Relaxed point defects in SrSnN2 (Pna21)

Each is one defect in a periodic cell, named by the atoms that it adds and removes. Nearby atoms may have rearranged, and its site needn't be the most stable one. Unless it was free, the lattice is the bulk crystal's, which may come from another functional.

One Sr vacancy (N32Sn16Sr15, charge -2), relaxed in r2SCAN:
63
Lattice="0 0 11.3862 -5.9027 -8.4157 5.6931 5.9027 -8.4157 5.6931" pbc="T T T"
Sr -0.281 -0.889 2.455
N -0.461 -4.927 5.014
N -0.588 -1.343 5.163
Sr 0.135 -7.279 5.677
Sr 3.64 -5.459 5.696
Sr -3.085 -5.443 5.722
Sn 0.223 -3.149 5.781
N -2.877 -9.222 7.853
N 3.018 -9.181 7.874
N -0.01 -3.337 7.869
N 0.543 -7.038 8.248
N -2.428 -5.554 8.24
N 3.552 -5.546 8.287
Sr -0.308 -9.48 8.425
Sr -3.308 -11.599 8.648
Sn -0.409 -5.232 8.63
Sr 2.803 -11.555 8.691
Sn -3.292 -7.383 8.697
Sn 2.57 -7.334 8.678
Sr -0.204 -0.884 8.794
N 0.141 -13.424 10.746
N -2.999 -7.689 10.742
N 2.706 -7.601 10.745
N -0.23 -4.993 10.695
N -0.621 -9.807 10.994
N -3.568 -11.44 11.195
N 2.418 -11.236 11.243
N -0.653 -1.36 11.202
Sr -2.718 -5.23 11.315
Sr 0.212 -7.393 11.361
Sr 3.275 -5.224 11.428
Sn 0.375 -11.528 11.527
Sn -2.625 -9.575 11.495
Sn 3.365 -9.405 11.506
Sn 0.289 -3.171 11.499
N -2.804 -9.266 13.538
N 0.162 -11.796 13.601
N 3.315 -9.082 13.571
N 0.216 -3.45 13.567
N -2.352 -5.544 13.792
N 0.595 -7.07 13.908
Sr -3.391 -11.654 14.089
Sr 2.738 -11.492 14.111
N 3.633 -5.506 14.065
N 0.591 -15.463 14.253
Sn -3.212 -7.366 14.27
Sn -0.319 -13.643 14.415
Sr -0.419 -9.439 14.427
Sn 2.62 -7.317 14.366
Sn -0.378 -5.269 14.35
N -2.527 -7.692 16.2
N 2.601 -7.649 16.414
N -0.207 -13.387 16.487
N -3.602 -11.275 16.675
N 2.353 -11.262 16.676
Sr 0.353 -15.848 16.963
N -0.578 -9.805 16.985
Sn -2.645 -9.496 17.176
Sn 3.219 -9.451 17.189
Sn 0.391 -11.591 17.275
N 0.356 -11.872 19.337
N 0.706 -15.466 19.477
Sn -0.183 -13.715 20.097

One Sn vacancy (N32Sn15Sr16, charge -4), relaxed in r2SCAN:
63
Lattice="0 0 11.3862 -5.9027 -8.4157 5.6931 5.9027 -8.4157 5.6931" pbc="T T T"
Sr -0.25 -1.176 2.736
N -0.326 -5.032 5.024
N -0.551 -1.452 5.292
Sr -2.861 -5.36 5.65
Sr 0.669 -7.217 5.7
Sn 0.337 -3.243 5.793
N -3.07 -9.28 7.86
N 3.073 -9.318 7.922
N 0.137 -3.518 7.861
N 0.609 -7.098 8.274
N -2.444 -5.606 8.27
Sr -0.527 -9.334 8.405
Sn -3.479 -7.383 8.632
N 3.48 -5.605 8.583
Sr -0.17 -1.154 8.641
Sn 2.636 -7.45 8.722
Sn -0.402 -5.327 8.672
Sr -3.131 -11.734 8.752
Sr 2.341 -11.715 8.811
N 0.692 -13.63 10.262
N -3.525 -7.592 10.679
N -0.277 -5.06 10.742
N 2.878 -7.726 10.783
N -0.823 -9.362 10.863
N -3.521 -11.278 11.193
N -0.579 -1.453 11.229
N 2.384 -11.333 11.331
Sr 3.223 -5.227 11.297
Sr -0.109 -15.66 11.357
Sr -0.106 -11.652 11.397
Sr 0.437 -7.399 11.446
Sr -2.809 -5.291 11.353
Sn -2.758 -9.323 11.473
Sn 0.381 -3.261 11.506
Sn 3.351 -9.595 11.561
N -2.877 -9.18 13.568
N 3.305 -9.223 13.636
N 0.372 -3.586 13.567
N 3.587 -5.629 13.802
N 0.421 -15.463 13.883
Sr -3.194 -11.728 13.868
N -0.081 -11.749 13.855
N -2.381 -5.599 13.894
Sr 2.459 -11.581 14.076
N 0.664 -7.149 14.084
Sr -0.502 -9.398 14.337
Sn -3.455 -7.355 14.356
Sn 2.744 -7.399 14.41
Sn -0.358 -5.342 14.365
Sn -0.408 -13.643 14.489
N -3.459 -7.756 16.395
N 3.058 -7.684 16.448
N -0.178 -13.399 16.57
N -3.566 -11.315 16.575
N 2.256 -11.297 16.742
N -0.659 -9.585 16.899
Sr -0.01 -15.856 16.973
Sn 0.228 -11.479 17.203
Sn 3.286 -9.583 17.236
Sn -2.766 -9.498 17.174
N -0.07 -11.778 19.258
N 0.516 -15.638 19.35
Sn -0.289 -13.792 19.888

One Sn vacancy (N32Sn15Sr16, charge -3, atomic moments summing to 0.7 μB), loosely relaxed in r2SCAN:
63
Lattice="0 0 11.3862 -5.9027 -8.4157 5.6931 5.9027 -8.4157 5.6931" pbc="T T T"
Sr -0.247 -1.175 2.757
N -0.312 -5.036 5.024
N -0.559 -1.454 5.304
Sr 0.696 -7.212 5.704
Sr -2.785 -5.36 5.68
Sn 0.336 -3.245 5.799
N -3.081 -9.262 7.858
N 3.089 -9.298 7.904
N 0.131 -3.517 7.863
N 0.603 -7.102 8.282
N -2.442 -5.605 8.284
Sr -0.545 -9.317 8.411
N 3.474 -5.611 8.592
Sr -3.176 -11.712 8.742
Sn 2.628 -7.452 8.731
Sn -3.481 -7.376 8.653
Sn -0.396 -5.325 8.68
Sr -0.165 -1.157 8.653
Sr 2.442 -11.666 8.752
N 0.679 -13.675 10.23
N -3.5 -7.593 10.702
N -0.257 -5.064 10.749
N 2.862 -7.74 10.789
N -0.809 -9.418 10.902
N -3.524 -11.282 11.188
N -0.581 -1.452 11.232
Sr -0.107 -11.668 11.336
N 2.367 -11.36 11.287
Sr -2.784 -5.283 11.343
Sr 3.188 -5.232 11.277
Sr -0.158 -15.711 11.428
Sr 0.421 -7.413 11.449
Sn -2.758 -9.341 11.477
Sn 0.379 -3.258 11.509
Sn 3.336 -9.612 11.55
N -2.888 -9.193 13.567
N 3.306 -9.235 13.624
N 0.347 -3.582 13.569
N -0.09 -11.774 13.794
N 3.566 -5.615 13.798
N 0.415 -15.463 13.92
Sr -3.194 -11.738 13.863
N -2.376 -5.595 13.898
Sr 2.448 -11.589 14.063
N 0.664 -7.159 14.078
Sr -0.499 -9.423 14.323
Sn -3.403 -7.365 14.35
Sn 2.743 -7.41 14.396
Sn -0.349 -5.348 14.366
Sn -0.419 -13.639 14.502
N -3.49 -7.723 16.394
N 3.082 -7.679 16.43
N -0.193 -13.386 16.595
N -3.57 -11.299 16.579
N 2.243 -11.291 16.736
N -0.673 -9.577 16.911
Sr -0.001 -15.856 16.991
Sn 0.222 -11.462 17.214
Sn 3.283 -9.583 17.221
Sn -2.785 -9.476 17.173
N -0.018 -11.751 19.295
N 0.543 -15.581 19.415
Sn -0.324 -13.754 19.789

One interstitial N atom (N33Sn16Sr16, charge +1, atomic moments summing to 1.4 μB), loosely relaxed in r2SCAN:
65
Lattice="0 0 11.3862 -5.9027 -8.4157 5.6931 5.9027 -8.4157 5.6931" pbc="T T T"
Sr -0.32 -1.045 2.819
N -0.183 -4.983 5.005
N -0.564 -1.342 5.375
Sr 0.314 -7.326 5.683
Sr 3.344 -5.277 5.675
Sr -2.64 -5.225 5.656
Sn 0.313 -3.16 5.813
N -2.903 -9.217 7.863
N 3.114 -9.167 7.857
N 0.058 -3.422 7.87
N 0.57 -7.054 8.212
Sr -0.363 -9.416 8.322
N -2.4 -5.552 8.252
N 3.515 -5.543 8.278
Sr 2.739 -11.582 8.397
Sr -3.307 -11.582 8.598
Sr -0.323 -1.051 8.573
Sn -3.286 -7.372 8.68
Sn 2.57 -7.365 8.661
Sn -0.369 -5.273 8.66
N -0.086 -13.401 10.74
N -3.118 -7.654 10.733
N 2.771 -7.624 10.711
N -0.163 -5.001 10.717
N -0.66 -9.72 10.812
N 2.43 -11.243 10.92
Sn 0.396 -11.44 11.012
N -0.609 -1.331 11.101
N -3.538 -11.339 11.168
Sr 0.292 -7.415 11.336
Sr 0.405 -15.802 11.363
Sr -2.624 -5.279 11.356
Sn -2.615 -9.508 11.474
Sn 3.32 -9.453 11.467
Sr 3.164 -5.263 11.485
Sn 0.31 -3.149 11.498
N 0.363 -11.318 13.161
N -2.764 -9.211 13.539
N 3.173 -9.174 13.535
N 0.147 -3.43 13.554
N 0.594 -15.523 13.94
N 0.612 -7.065 13.901
N -2.347 -5.574 13.908
N 3.55 -5.529 14.027
N 0.136 -11.963 14.247
Sr -3.355 -11.598 14.196
Sr 2.753 -11.54 14.249
Sn -3.256 -7.368 14.35
Sn 2.626 -7.36 14.345
Sn -0.329 -5.272 14.332
Sr -0.395 -9.299 14.399
Sn -0.458 -13.956 14.646
N -3.004 -7.645 16.398
N 2.755 -7.643 16.4
N -0.23 -13.538 16.665
N -3.573 -11.293 16.742
N 2.357 -11.31 16.807
N -0.589 -9.78 16.919
Sr 0.383 -15.891 17.227
Sn 0.331 -11.617 17.243
Sn -2.646 -9.51 17.204
Sn 3.266 -9.465 17.193
N 0.224 -11.857 19.345
N 0.601 -15.544 19.747
Sn -0.312 -13.717 20.043

One interstitial N atom (N33Sn16Sr16, charge +3), loosely relaxed in r2SCAN:
65
Lattice="0 0 11.3862 -5.9027 -8.4157 5.6931 5.9027 -8.4157 5.6931" pbc="T T T"
Sr -0.448 -1.078 2.837
N -0.181 -4.979 5.045
N -0.628 -1.324 5.376
Sr 3.256 -5.217 5.563
Sr -2.671 -5.201 5.672
Sr 0.333 -7.31 5.781
Sn 0.278 -3.121 5.807
N -1.205 -9.345 7.015
N -2.475 -9.055 7.287
N 2.984 -9.186 7.905
N 0.044 -3.38 7.869
N 3.723 -5.577 8.112
N -2.344 -5.581 8.206
N 0.664 -6.991 8.273
Sr 2.733 -11.646 8.492
Sr -3.158 -11.471 8.512
Sr -0.321 -0.966 8.539
Sn -3.186 -7.349 8.69
Sn 2.694 -7.262 8.653
Sn -0.342 -5.24 8.667
Sr 0.399 -9.472 9.005
N -0.159 -13.374 10.726
N -3.002 -7.73 10.718
N 2.735 -7.598 10.713
N -0.336 -4.957 10.723
N 2.314 -11.199 10.958
N -3.566 -11.252 11.132
N -0.607 -1.305 11.165
Sr -2.725 -5.27 11.345
N -0.54 -9.73 11.416
Sr 3.28 -5.248 11.429
Sr 0.145 -15.704 11.498
Sn 3.266 -9.433 11.512
Sr 0.263 -7.256 11.461
Sn 0.228 -3.17 11.508
Sn 0.377 -11.6 11.594
Sn -2.582 -9.519 11.654
N 0.368 -11.888 13.642
N 3.096 -9.16 13.571
N 0.285 -3.416 13.578
N -2.82 -9.215 13.812
N -2.285 -5.531 13.854
N 0.681 -15.605 14.041
Sr -3.362 -11.744 14.042
N 0.591 -7.082 13.989
N 3.503 -5.454 14.023
Sr -0.205 -9.476 14.144
Sr 2.805 -11.549 14.257
Sn -3.347 -7.228 14.265
Sn -0.212 -13.696 14.372
Sn 2.618 -7.323 14.366
Sn -0.274 -5.25 14.373
N -3.35 -7.511 16.336
N -0.172 -13.4 16.445
N 2.776 -7.612 16.429
Sn -3.06 -9.478 16.509
N -3.681 -11.374 16.587
N 2.308 -11.224 16.771
Sr 0.327 -15.841 16.967
N -0.972 -9.785 17.136
Sn 3.255 -9.431 17.228
Sn 0.376 -11.635 17.297
N 0.182 -11.788 19.324
N 0.564 -15.409 19.467
Sn -0.343 -13.649 20.056

One interstitial N atom (N33Sn16Sr16, charge -1), relaxed in r2SCAN:
65
Lattice="0 0 11.3862 -5.9027 -8.4157 5.6931 5.9027 -8.4157 5.6931" pbc="T T T"
Sr -0.317 -1.012 2.847
N 0.182 -4.979 5.006
N -0.352 -1.128 5.491
Sr 0.367 -7.44 5.645
Sr -2.283 -5.354 5.779
Sr 2.914 -5.293 5.836
Sn 0.337 -3.061 5.825
N 3.066 -9.268 7.891
N -2.824 -9.177 7.939
N 0.251 -3.421 7.882
N 0.571 -7.069 8.193
N 3.467 -5.592 8.352
N -2.313 -5.498 8.369
Sr -0.33 -9.444 8.531
Sr -0.269 -1.044 8.601
Sr -3.201 -11.602 8.661
Sn 2.573 -7.422 8.669
Sn -3.273 -7.306 8.707
Sn -0.265 -5.233 8.703
Sr 2.57 -11.646 8.757
N -0.71 -13.411 10.723
N 2.683 -7.664 10.724
N -3.011 -7.527 10.766
N -0.021 -4.969 10.761
N 1.949 -12.079 11.139
N -0.602 -9.746 11.095
N 3.2 -11.336 11.225
N -3.507 -11.214 11.188
N -0.562 -1.29 11.18
Sr 3.175 -5.242 11.306
Sr -2.513 -5.108 11.323
Sr 0.307 -15.642 11.364
Sr 0.274 -7.394 11.441
Sn -0.015 -11.686 11.544
Sn -2.621 -9.397 11.541
Sn 0.405 -3.095 11.539
Sn 3.503 -9.339 11.552
N -0.187 -11.809 13.624
N 3.185 -9.182 13.597
N -2.787 -9.1 13.603
N 0.271 -3.397 13.594
N 3.485 -5.588 13.79
Sr 2.485 -11.623 13.875
N -2.267 -5.5 13.941
N 0.603 -15.45 13.961
N 0.59 -7.113 13.986
Sr -3.17 -11.531 14.189
Sr -0.355 -9.442 14.302
Sn -0.414 -13.697 14.415
Sn 2.63 -7.365 14.373
Sn -3.249 -7.266 14.417
Sn -0.236 -5.242 14.357
N 2.792 -7.678 16.433
N -0.229 -13.39 16.462
N -3.066 -7.604 16.466
N 2.313 -11.265 16.63
N -3.513 -11.225 16.738
N -0.594 -9.745 16.871
Sr 0.479 -15.658 17.206
Sn 0.334 -11.568 17.229
Sn 3.284 -9.527 17.203
Sn -2.621 -9.449 17.259
N 0.115 -11.84 19.296
N 0.602 -15.437 19.794
Sn -0.456 -13.665 20.079

One interstitial N atom (N33Sn16Sr16, charge -3), relaxed in r2SCAN:
65
Lattice="0 0 11.3862 -5.9027 -8.4157 5.6931 5.9027 -8.4157 5.6931" pbc="T T T"
Sr -0.105 -1.057 2.824
N -0.092 -5.063 5.018
N -0.487 -1.393 5.405
Sr 3.286 -5.231 5.701
Sr -2.604 -5.514 5.765
Sn 0.382 -3.223 5.828
Sr 0.399 -7.417 5.861
N -1.738 -7.494 7.008
N 3.263 -9.184 7.892
N 0.272 -3.497 7.88
N -3.465 -9.407 7.971
N 3.581 -5.522 8.241
Sr -0.6 -9.328 8.447
Sr -3.366 -11.694 8.544
Sr 2.644 -11.573 8.543
Sn -3.181 -7.314 8.514
N 0.728 -7.111 8.465
Sr -0.158 -1.044 8.527
Sn 2.752 -7.364 8.712
N -2.434 -5.26 8.667
Sn -0.359 -5.312 8.702
N -3.053 -7.628 10.632
N -0.181 -13.368 10.687
N 3.027 -7.644 10.766
N 0.007 -5.035 10.767
N -0.589 -9.725 11.045
N -0.582 -1.412 11.046
N -3.5 -11.334 11.088
N 2.408 -11.314 11.145
Sr 0.48 -7.423 11.293
Sr -2.537 -5.227 11.295
Sr 0.111 -15.795 11.435
Sn -2.641 -9.473 11.419
Sr 3.284 -5.209 11.373
Sn 0.345 -11.523 11.465
Sn 3.409 -9.52 11.531
Sn 0.427 -3.161 11.517
N 0.057 -11.734 13.528
N -2.918 -9.198 13.463
N 3.273 -9.183 13.582
N 0.082 -3.487 13.569
N 0.632 -15.371 13.912
N 0.641 -7.134 13.907
N 3.534 -5.563 13.925
N -2.373 -5.577 13.962
Sr 2.523 -11.471 14.243
Sr -0.5 -9.38 14.228
Sn -3.421 -7.346 14.242
Sn -0.304 -13.601 14.338
Sr -3.22 -11.566 14.279
Sn -0.342 -5.343 14.349
Sn 2.672 -7.383 14.366
N -3.599 -7.771 16.209
N -0.18 -13.336 16.403
N 2.958 -7.633 16.423
N -0.658 -9.742 16.737
N -3.469 -11.24 16.807
Sr 0.339 -15.762 16.897
N 2.337 -11.27 16.857
Sn 0.291 -11.497 17.211
Sn 3.339 -9.508 17.221
Sn -2.685 -9.248 17.372
N 0.128 -11.763 19.28
N 0.514 -15.403 19.381
Sn -0.35 -13.64 20

One interstitial N atom (N33Sn16Sr16, charge +2, atomic moments summing to 0.7 μB), loosely relaxed in r2SCAN:
65
Lattice="0 0 11.3862 -5.9027 -8.4157 5.6931 5.9027 -8.4157 5.6931" pbc="T T T"
Sr -0.452 -1.069 2.827
N -0.192 -4.986 5.047
N -0.624 -1.332 5.365
Sr -2.691 -5.221 5.634
Sr 3.264 -5.215 5.571
Sr 0.319 -7.321 5.848
Sn 0.286 -3.128 5.801
N -1.082 -9.209 6.995
N -2.433 -9.134 7.407
N 2.979 -9.168 7.909
N 0.065 -3.37 7.867
N 3.728 -5.557 8.131
N -2.345 -5.576 8.154
N 0.682 -6.954 8.351
Sr 2.731 -11.646 8.467
Sr -3.165 -11.472 8.506
Sn -3.154 -7.385 8.606
Sr -0.306 -0.971 8.555
Sn 2.704 -7.248 8.677
Sn -0.363 -5.219 8.671
Sr 0.375 -9.473 8.98
N -0.146 -13.369 10.728
N -3.002 -7.73 10.651
N 2.772 -7.587 10.736
N -0.42 -4.941 10.727
N 2.321 -11.198 10.95
N -3.562 -11.263 11.105
N -0.623 -1.309 11.178
N -0.535 -9.725 11.386
Sr 0.262 -7.251 11.424
Sr -2.798 -5.294 11.359
Sr 3.336 -5.244 11.434
Sr 0.131 -15.712 11.476
Sn 3.274 -9.437 11.519
Sn 0.2 -3.181 11.519
Sn 0.38 -11.581 11.593
Sn -2.581 -9.509 11.6
N 0.35 -11.867 13.644
N 3.12 -9.166 13.581
N 0.238 -3.42 13.59
N -2.836 -9.219 13.703
N -2.314 -5.558 13.89
N 0.689 -15.604 14
N 0.596 -7.079 13.952
N 3.513 -5.465 14.022
Sr -3.351 -11.706 14.063
Sr -0.267 -9.453 14.189
Sr 2.788 -11.555 14.273
Sn -3.356 -7.286 14.277
Sn -0.192 -13.701 14.366
Sn 2.615 -7.328 14.363
Sn -0.293 -5.268 14.377
N -3.375 -7.566 16.341
N -0.112 -13.417 16.438
N 2.771 -7.606 16.429
N -3.705 -11.391 16.61
Sn -3.036 -9.502 16.721
N 2.293 -11.223 16.792
Sr 0.355 -15.858 16.952
N -0.917 -9.728 17.069
Sn 3.236 -9.429 17.228
Sn 0.324 -11.592 17.28
N 0.195 -11.802 19.314
N 0.56 -15.42 19.464
Sn -0.333 -13.652 20.051

One interstitial Sr atom (N32Sn16Sr17, charge +2), loosely relaxed in r2SCAN:
65
Lattice="0 0 11.3862 -5.9027 -8.4157 5.6931 5.9027 -8.4157 5.6931" pbc="T T T"
Sr -0.171 -1.116 2.879
N -0.049 -5.076 5.08
N -0.556 -1.393 5.47
Sr 0.467 -7.456 5.644
Sr -2.519 -5.282 5.675
Sr 3.24 -5.256 5.74
Sn 0.416 -3.21 5.789
N -2.897 -9.136 7.842
N 0.34 -3.515 7.86
N 3.218 -9.319 7.981
Sr 0.153 -0.869 8.168
N 0.605 -7.227 8.268
N -2.32 -5.404 8.298
N 3.375 -5.671 8.352
Sr -3.09 -11.624 8.515
Sr -0.453 -9.439 8.496
Sn -3.298 -7.259 8.616
Sn -0.198 -5.399 8.602
Sr 2.526 -11.627 8.663
Sn 2.615 -7.524 8.767
Sr -1.534 -2.908 9.433
N -0.235 -13.418 10.624
N -3.187 -7.596 10.662
N -0.211 -4.922 10.682
N 2.801 -7.755 10.827
N -3.499 -11.279 11.023
N -0.655 -9.662 11.044
N -0.521 -1.448 11.124
Sr 0.262 -15.808 11.337
N 2.227 -11.371 11.286
Sn 0.111 -11.545 11.369
Sn -2.691 -9.431 11.442
Sr 0.339 -7.361 11.406
Sr 3.303 -5.31 11.354
Sr -2.708 -5.297 11.463
Sn 3.309 -9.596 11.619
Sn 0.53 -3.218 11.644
N -0.442 -11.851 13.379
N -2.984 -9.149 13.506
N 3.27 -9.401 13.703
N 0.362 -3.5 13.667
N 0.564 -15.444 13.879
N 3.534 -5.672 13.877
Sr 1.886 -11.762 13.967
N 0.659 -7.196 14.009
N -2.236 -5.492 13.985
Sr -3.128 -11.611 14.234
Sr -0.547 -9.394 14.184
Sn -0.527 -13.739 14.285
Sn -3.248 -7.254 14.326
Sn 2.709 -7.505 14.392
Sn -0.198 -5.333 14.402
N -0.131 -13.324 16.292
N -3.181 -7.625 16.368
N 2.947 -7.661 16.472
N 2.353 -11.248 16.687
N -0.607 -9.709 16.743
N -3.407 -11.325 16.821
Sr 0.26 -15.722 16.885
Sn 0.312 -11.511 17.17
Sn -2.632 -9.438 17.183
Sn 3.335 -9.48 17.325
N 0.086 -11.813 19.22
N 0.709 -15.332 19.399
Sn -0.371 -13.692 19.962

One interstitial Sn atom (N32Sn17Sr16, charge +4), loosely relaxed in r2SCAN:
65
Lattice="0 0 11.3862 -5.9027 -8.4157 5.6931 5.9027 -8.4157 5.6931" pbc="T T T"
Sr -0.279 -1.051 2.794
N 0.451 -4.971 4.817
N -3.394 -7.388 5.309
N -0.52 -1.349 5.343
Sr -1.934 -4.999 5.381
Sr 0.482 -7.436 5.652
Sr 3.215 -5.238 5.668
Sn 0.508 -3.099 5.738
N -0.035 -3.533 7.712
N 3.206 -9.164 7.821
N -2.923 -9.285 7.982
N -2.502 -5.712 7.98
N 0.574 -7.16 8.222
N 3.424 -5.472 8.253
Sr -0.301 -1.12 8.301
Sr 2.64 -11.535 8.464
Sr -3.371 -11.644 8.633
Sr -0.432 -9.466 8.557
Sn 2.626 -7.366 8.637
Sn -0.369 -5.367 8.56
Sn -3.296 -7.486 8.812
N -0.29 -5.04 10.603
N 2.914 -7.624 10.68
N 0.017 -13.477 10.848
N -3.185 -7.589 10.844
N -0.817 -1.582 10.755
Sr -0.196 -16.085 10.979
N 2.428 -11.329 11.014
N -3.374 -11.203 11.285
N -0.546 -9.701 11.266
Sr 0.428 -7.391 11.311
Sn 0.418 -11.477 11.443
Sn 3.332 -9.499 11.441
Sn 0.255 -3.19 11.392
Sr 3.142 -5.205 11.465
Sr -2.634 -5.256 11.587
Sn -2.574 -9.374 11.704
Sn 1.492 -14.098 12.447
N 0.63 -12.272 13.427
N 0.087 -3.45 13.438
N 3.143 -9.234 13.493
N 0.577 -15.388 13.813
N -2.714 -9.118 13.779
N 0.669 -7.183 13.86
N 3.59 -5.545 14.035
Sr -3.437 -11.542 14.249
Sr -0.197 -9.54 14.228
N -2.247 -5.53 14.182
Sn -0.15 -5.334 14.217
Sn 2.692 -7.402 14.318
Sr 2.944 -11.583 14.371
Sn -0.532 -13.651 14.521
Sn -3.299 -7.284 14.548
N 2.919 -7.685 16.376
N -0.331 -13.372 16.528
N 2.203 -11.346 16.84
N -3.628 -11.195 16.765
N -0.707 -9.681 16.861
Sr 0.208 -15.75 17.166
Sn 3.19 -9.574 17.167
Sn 0.195 -11.522 17.288
Sn -2.747 -9.385 17.292
N 0.14 -11.823 19.368
N 0.598 -15.513 19.703
Sn -0.291 -13.686 20.074

One interstitial Sn atom (N32Sn17Sr16, charge +2), loosely relaxed in r2SCAN:
65
Lattice="0 0 11.3862 -5.9027 -8.4157 5.6931 5.9027 -8.4157 5.6931" pbc="T T T"
N 0.21 -3.365 2.336
Sr -0.569 -1.052 2.89
Sr 0.691 -7.522 5.097
N -0.049 -5.065 5.057
Sr -2.637 -5.206 5.402
N -0.621 -1.424 5.424
Sr 3.266 -5.232 5.653
Sn 0.347 -3.196 5.831
Sn -1.23 -7.211 7.235
N 2.846 -9.17 7.801
N -2.444 -8.951 7.901
N 0.144 -3.398 7.937
N 3.464 -5.531 8.241
Sr 2.651 -11.624 8.389
N -2.328 -5.713 8.358
Sr -3.171 -11.484 8.53
Sr -0.38 -1.038 8.632
Sn 2.575 -7.331 8.688
N 0.468 -7.029 8.675
Sr 0.034 -9.623 8.76
Sn -3.541 -7.424 8.902
Sn -0.3 -5.085 8.947
N -0.205 -13.394 10.673
N 2.875 -7.661 10.724
N 2.277 -11.274 10.915
N -3.297 -7.675 10.897
N -0.228 -4.928 10.966
N -3.537 -11.293 11.129
N -0.601 -9.748 11.217
N -0.58 -1.344 11.226
Sr 0.205 -15.771 11.383
Sr 0.368 -7.37 11.417
Sr 3.275 -5.218 11.356
Sn 0.31 -11.609 11.501
Sn 3.26 -9.553 11.483
Sr -2.724 -5.307 11.5
Sn -2.645 -9.5 11.59
Sn 0.355 -3.093 11.678
N 0.206 -11.937 13.546
N 3.053 -9.275 13.529
N -2.771 -9.221 13.644
N 3.567 -5.487 13.855
N 0.439 -15.585 13.984
N 0.689 -7.082 13.958
Sr -0.284 -9.53 14.053
N -2.319 -5.579 14.054
Sr 2.627 -11.673 14.212
Sn 2.77 -7.347 14.2
Sr -3.282 -11.56 14.268
Sn -0.399 -13.713 14.366
Sn -3.324 -7.396 14.378
Sn -0.255 -5.257 14.367
N 3.157 -7.641 16.247
N -0.167 -13.427 16.4
N -3.286 -7.675 16.444
N -0.592 -9.776 16.625
N 2.369 -11.314 16.755
N -3.53 -11.278 16.918
Sn 0.319 -11.562 17.136
Sn -2.582 -9.475 17.125
Sr 0.123 -15.832 17.151
Sn 3.293 -9.498 17.151
N 0.199 -11.87 19.191
N 0.566 -15.51 19.632
Sn -0.318 -13.681 20.009

One interstitial Sn atom (N32Sn17Sr16, charge +3, atomic moments summing to 0.7 μB), loosely relaxed in r2SCAN:
65
Lattice="0 0 11.3862 -5.9027 -8.4157 5.6931 5.9027 -8.4157 5.6931" pbc="T T T"
Sr -0.248 -1.027 2.797
N 0.36 -5.034 4.853
N -3.157 -7.561 5.132
Sr -2.056 -5.206 5.33
N -0.545 -1.379 5.331
Sr 0.485 -7.47 5.628
Sr 3.183 -5.273 5.694
Sn 0.433 -3.156 5.74
N 3.219 -9.172 7.848
N -0.014 -3.514 7.755
N -2.951 -9.255 7.913
N 0.161 -11.816 7.997
N 0.569 -7.147 8.202
N -2.473 -5.628 8.202
N 3.38 -5.485 8.295
Sr -0.269 -1.099 8.356
Sr 2.667 -11.554 8.465
Sr -0.449 -9.442 8.49
Sr -3.323 -11.627 8.624
Sn -0.361 -5.351 8.608
Sn 2.604 -7.387 8.656
Sn -3.321 -7.454 8.762
N 2.89 -7.653 10.694
N -0.186 -5.044 10.659
N -0.171 -13.396 10.845
N -3.27 -7.626 10.798
N -0.698 -1.505 10.851
Sr 0.087 -16.006 11.041
N 2.364 -11.349 11.05
N -0.619 -9.662 11.131
N -3.444 -11.253 11.216
Sr 0.425 -7.407 11.339
Sn 0.316 -11.426 11.378
Sn 3.324 -9.53 11.446
Sn 0.313 -3.183 11.432
Sr -2.606 -5.29 11.488
Sr 3.116 -5.233 11.473
Sn -2.643 -9.417 11.602
Sn 1.429 -13.786 12.603
N 0.435 -12.081 13.508
N 3.198 -9.217 13.496
N 0.148 -3.437 13.483
N -2.751 -9.182 13.661
N 0.558 -15.295 13.833
N 0.673 -7.194 13.877
N 3.573 -5.551 13.999
N -2.239 -5.551 14.068
Sr -3.453 -11.563 14.219
Sr -0.27 -9.545 14.229
Sn -0.149 -5.333 14.22
Sn 2.702 -7.406 14.325
Sr 2.925 -11.512 14.386
Sn -3.246 -7.341 14.439
Sn -0.601 -13.62 14.585
N 2.935 -7.689 16.377
N -0.321 -13.386 16.579
N -3.572 -11.26 16.746
N 2.302 -11.35 16.88
N -0.632 -9.747 16.852
Sr 0.18 -15.769 17.194
Sn -2.677 -9.456 17.218
Sn 3.277 -9.544 17.192
Sn 0.278 -11.551 17.305
N 0.612 -15.493 19.733
Sn -0.319 -13.673 20.09

N in place of one Sr atom (N33Sn16Sr15, charge +1), loosely relaxed in r2SCAN:
64
Lattice="0 0 11.3862 -5.9027 -8.4157 5.6931 5.9027 -8.4157 5.6931" pbc="T T T"
Sr -0.212 -0.926 2.678
N -0.386 -4.973 5.095
N -0.527 -1.315 5.416
Sr -3.111 -5.389 5.592
Sr 0.37 -7.247 5.792
Sn 0.266 -3.186 5.867
N -2.951 -9.309 7.927
N 3.206 -9.086 7.856
N 0.018 -3.364 7.947
N -2.373 -5.647 8.057
N 3.634 -5.482 8.342
Sr -0.355 -0.865 8.321
N 0.621 -7.035 8.354
Sr -0.41 -9.422 8.545
Sr 2.763 -11.477 8.597
Sn -0.427 -5.259 8.637
Sr -3.449 -11.709 8.717
Sn -3.286 -7.379 8.677
Sn 2.675 -7.272 8.706
N 0.203 -13.34 10.61
N -3.014 -7.663 10.742
N -0.495 -4.941 10.707
N 2.844 -7.569 10.753
N 2.463 -11.232 11.126
N -0.58 -9.708 11.103
N -3.531 -11.407 11.261
Sr 0.311 -7.297 11.325
N -0.247 -1.149 11.279
Sr -2.119 -13.807 11.424
Sr 3.59 -5.27 11.443
Sn 0.427 -11.472 11.453
Sn -2.613 -9.536 11.527
Sn 3.34 -9.412 11.508
Sr -2.891 -5.217 11.482
Sn 0.36 -3.345 11.587
N 0.253 -11.794 13.5
N -2.785 -9.232 13.619
N 3.093 -9.113 13.573
N -0.057 -3.445 13.599
N 0.579 -7.004 13.91
N 3.626 -5.472 14.047
N 0.609 -15.456 14.142
Sr 2.755 -11.571 14.143
Sr -3.363 -11.65 14.176
Sr -0.283 -9.42 14.206
Sn -3.478 -7.41 14.162
N -2.496 -5.633 14.183
Sn -0.219 -13.596 14.341
Sn 2.608 -7.26 14.34
Sn -0.453 -5.306 14.448
N -4.187 -8.404 16.307
N 0.092 -13.245 16.384
N -5.485 -8.559 16.359
N 2.711 -7.545 16.394
N 2.469 -11.1 16.728
Sr 0.333 -15.787 16.789
N -0.732 -9.61 16.802
N -3.549 -11.568 16.851
Sn 0.419 -11.38 17.177
Sn 3.319 -9.286 17.197
Sn -2.751 -9.743 17.314
N 0.579 -15.348 19.206
N 0.292 -11.73 19.216
Sn -0.208 -13.601 19.997
